Relaxed structures from a DFT study of a free-standing 0.62 nm thick (100) film of Ag (Fm-3m); 3 atomic layers

They can include metastable forms, forms that only their symmetry keeps from distorting, and reference structures, such as a clean host or a free molecule. Many lattices were held, and may come from another functional.

A film (3 Ag atoms), relaxed in PBEsol:
3
Lattice="2.9027 0 0 0 2.9027 0 0 0 19.1" pbc="T T F"
Ag 0 0 7.604
Ag 1.451 1.451 9.55
Ag 0 0 11.496

A film (3 Ag atoms), relaxed in r2SCAN:
3
Lattice="2.9027 0 0 0 2.9027 0 0 0 19.1" pbc="T T F"
Ag 0 0 7.534
Ag 1.451 1.451 9.55
Ag 0 0 11.566
